Relaxed surfaces of ZnCd4O5 (I4/m)

Miller indices refer to the conventional cell with roughly a = 7.3 Å, c = 4.6 Å. A slab's termination, or an adsorbate's site, needn't be the most stable one. Unless it was free, the lattice is the bulk crystal's, which may come from another functional.

A (310) slab (40 Cd, 50 O and 10 Zn atoms), relaxed in r2SCAN+rVV10:
100
Lattice="9.2646 0 0 2.3161 11.497 0 0 0 23.8813" pbc="T T F"
O 4.686 0.362 7.238
O 6.838 6.808 7.197
O 2.436 6.912 7.183
Cd 4.639 6.924 7.243
Cd 6.947 0.009 7.275
Cd 2.324 0.08 7.273
O 1.89 2.268 7.304
O 7.221 2.321 7.339
O 4.609 4.214 7.289
Cd 2.302 4.499 7.266
Cd 7.003 4.554 7.278
O 9.307 4.749 7.341
Cd 9.278 6.939 7.262
Cd 2.339 9.21 7.309
Cd 6.941 9.189 7.313
O 11.522 11.455 7.269
O 9.174 9.181 7.387
O 4.738 9.316 7.412
Zn 9.211 2.141 7.48
Zn 4.811 2.289 7.468
O 4.653 2.259 9.545
O 4.652 7.02 9.539
O 9.25 2.237 9.587
Cd 2.315 2.289 9.584
Cd 6.967 2.287 9.646
Cd 4.647 4.615 9.601
Cd 9.279 4.611 9.618
Cd 2.323 6.905 9.569
Cd 6.953 6.899 9.588
O 9.273 7.119 9.571
O 2.461 9.177 9.587
Zn 4.619 9.206 9.589
O 6.964 9.201 9.605
Zn 9.169 9.196 9.614
O 9.259 11.298 9.625
Cd 2.316 11.432 9.632
O 4.654 11.384 9.626
Cd 6.948 11.47 9.617
O 2.328 4.615 9.727
O 6.95 4.616 9.73
O 4.644 9.165 11.748
O 9.279 9.178 11.766
Cd 2.329 0.008 11.918
Cd 6.956 0.013 11.944
Cd 4.641 2.312 11.942
Cd 9.28 2.315 11.936
O 6.942 2.443 11.913
O 2.325 2.464 11.882
Zn 2.413 4.589 11.902
O 4.602 4.593 11.909
Zn 6.996 4.599 11.917
O 9.168 4.593 11.91
O 2.327 6.725 11.904
O 6.945 6.74 11.936
Cd 4.649 6.874 11.876
Cd 9.272 6.872 11.883
Cd 2.325 9.173 11.875
Cd 6.951 9.178 11.901
O 0.004 0.009 12.052
O 4.631 0.02 12.068
O 2.321 4.572 14.069
O 6.944 4.571 14.108
O 6.817 0.009 14.233
O 9.272 2.068 14.247
Cd 2.328 2.289 14.23
Cd 6.959 2.281 14.249
Cd 4.644 4.571 14.217
Cd 9.272 4.576 14.202
Cd 2.314 6.9 14.173
Cd 6.966 6.898 14.234
O 9.294 6.95 14.23
Cd 4.649 9.214 14.201
O 6.942 9.301 14.194
Cd 9.28 9.251 14.188
O 2.337 9.385 14.192
Zn 2.43 11.488 14.204
O 4.631 11.483 14.213
Zn 6.978 11.478 14.23
O 4.627 2.166 14.279
O 4.624 6.928 14.272
Zn 9.333 7.044 16.339
O 0.106 0.005 16.429
Zn 4.471 6.898 16.35
O 6.858 11.368 16.408
O 9.241 4.437 16.478
Cd 2.279 4.634 16.542
O 4.666 4.974 16.528
O 2.056 6.865 16.478
O 7.389 6.918 16.514
Cd 6.956 9.107 16.546
Cd 2.332 9.176 16.543
O 9.338 9.229 16.55
Cd 4.656 11.494 16.505
Cd 9.258 11.474 16.511
Cd 9.268 2.248 16.556
Cd 4.642 2.261 16.575
O 6.844 2.275 16.635
O 2.442 2.38 16.617
Cd 6.979 4.686 16.553
O 4.593 8.825 16.578

A (001) slab (20 Cd, 25 O and 5 Zn atoms), relaxed in r2SCAN+rVV10:
50
Lattice="7.2714 0 0 0 7.2714 0 0 0 23.6446" pbc="T T F"
O 5.199 0.654 7.186
Cd 2.894 1.451 7.177
O 0.654 2.072 7.186
Cd 5.82 2.894 7.177
O 3.636 3.636 7.236
Cd 1.451 4.377 7.177
O 6.617 5.199 7.186
Cd 4.377 5.82 7.177
O 2.072 6.617 7.186
Zn 0 0 7.355
O 0 0 9.468
Cd 5.09 0.716 9.508
O 2.979 1.586 9.506
Cd 0.716 2.182 9.508
O 5.685 2.979 9.506
Zn 3.636 3.636 9.466
O 1.586 4.292 9.506
Cd 6.555 5.09 9.508
O 4.292 5.685 9.506
Cd 2.182 6.555 9.508
Zn 0 0 11.822
O 5.232 0.629 11.822
Cd 2.917 1.481 11.822
O 0.629 2.04 11.822
Cd 5.79 2.917 11.822
O 3.636 3.636 11.822
Cd 1.481 4.354 11.822
O 6.642 5.232 11.822
Cd 4.354 5.79 11.822
O 2.04 6.642 11.822
Cd 5.09 0.716 14.137
O 2.979 1.586 14.138
Cd 0.716 2.182 14.137
O 5.685 2.979 14.138
O 1.586 4.292 14.138
Cd 6.555 5.09 14.137
O 4.292 5.685 14.138
Cd 2.182 6.555 14.137
O 0 0 14.176
Zn 3.636 3.636 14.178
Zn 0 0 16.289
O 3.636 3.636 16.409
O 5.199 0.654 16.459
Cd 2.894 1.451 16.468
O 0.654 2.072 16.459
Cd 5.82 2.894 16.468
Cd 1.451 4.377 16.468
O 6.617 5.199 16.459
Cd 4.377 5.82 16.468
O 2.072 6.617 16.459

A (100) slab (12 Cd, 15 O and 3 Zn atoms), relaxed in r2SCAN+rVV10:
30
Lattice="4.6323 0 0 0 7.2714 0 0 0 24.8231" pbc="T T F"
O 0 0.383 7.262
Cd 2.316 0.42 7.325
Cd 0 5.631 8.043
O 2.316 5.564 8.179
O 0 3.657 8.871
Zn 2.316 3.697 8.956
O 2.316 1.69 9.195
Cd 0 1.475 9.322
Cd 2.316 6.541 10.266
O 0 6.658 10.387
O 2.316 4.293 10.936
Cd 0 4.365 11.007
Cd 2.316 2.131 11.632
O 0 2.036 11.7
Zn 0 0 12.412
O 2.316 0 12.412
O 0 5.235 13.123
Cd 2.316 5.14 13.191
Cd 0 2.907 13.816
O 2.316 2.978 13.887
O 0 0.613 14.436
Cd 2.316 0.73 14.558
Cd 0 5.796 15.501
O 2.316 5.582 15.628
Zn 2.316 3.575 15.867
O 0 3.615 15.952
O 2.316 1.707 16.644
Cd 0 1.641 16.78
Cd 2.316 6.852 17.498
O 0 6.888 17.561

A (112) slab (20 Cd, 25 O and 5 Zn atoms), relaxed in r2SCAN+rVV10 with the first 18 atoms held:
50
Lattice="5.6392 0 0 0 10.2833 0 0 0 25.3117" pbc="T T F"
O 4.688 0 11.005
Zn 4.688 5.142 11.005
O 5.596 3.238 11.414
Cd 5.622 8.248 11.426
Cd 0.904 1.025 11.841
O 0.784 6.137 11.786
Cd 1.881 4.117 12.281
O 2.001 9.288 12.335
O 2.829 1.903 12.707
Cd 2.802 7.177 12.695
Zn 3.737 0 13.116
O 3.737 5.142 13.116
Cd 4.671 3.106 13.537
O 4.644 8.38 13.525
O 5.472 0.996 13.898
Cd 5.592 6.167 13.952
O 1.05 4.146 14.446
Cd 0.93 9.258 14.392
O 2.352 2.877 7.28
Cd 3.101 0.924 7.659
Cd 3.966 3.957 8.042
O 4.154 9.372 8.152
Cd 4.792 7.335 8.488
O 4.875 1.912 8.657
O 5.456 5.267 8.845
Zn 0.013 0.038 9.1
Cd 1.064 3.063 9.1
O 0.983 8.221 9.366
O 1.774 0.877 9.655
Cd 1.808 6.145 9.741
Cd 2.844 9.204 10.117
O 2.867 4.194 10.167
Cd 3.763 2.065 10.611
O 3.757 7.031 10.561
Cd 1.824 2.04 14.755
O 1.908 7.062 14.857
O 2.868 10.202 15.225
Zn 2.744 5.171 15.327
Cd 3.761 8.229 15.637
O 3.633 3.316 15.662
O 4.562 6.245 16.025
Cd 4.53 1.004 16.293
Cd 5.511 4.145 16.439
O 0.739 2.016 16.739
O 0.387 9.184 16.692
Cd 0.871 7.079 16.933
Zn 1.683 0.235 17.184
O 1.709 5.097 17.243
Cd 2.494 3.128 17.715
O 3.124 1.123 18.011
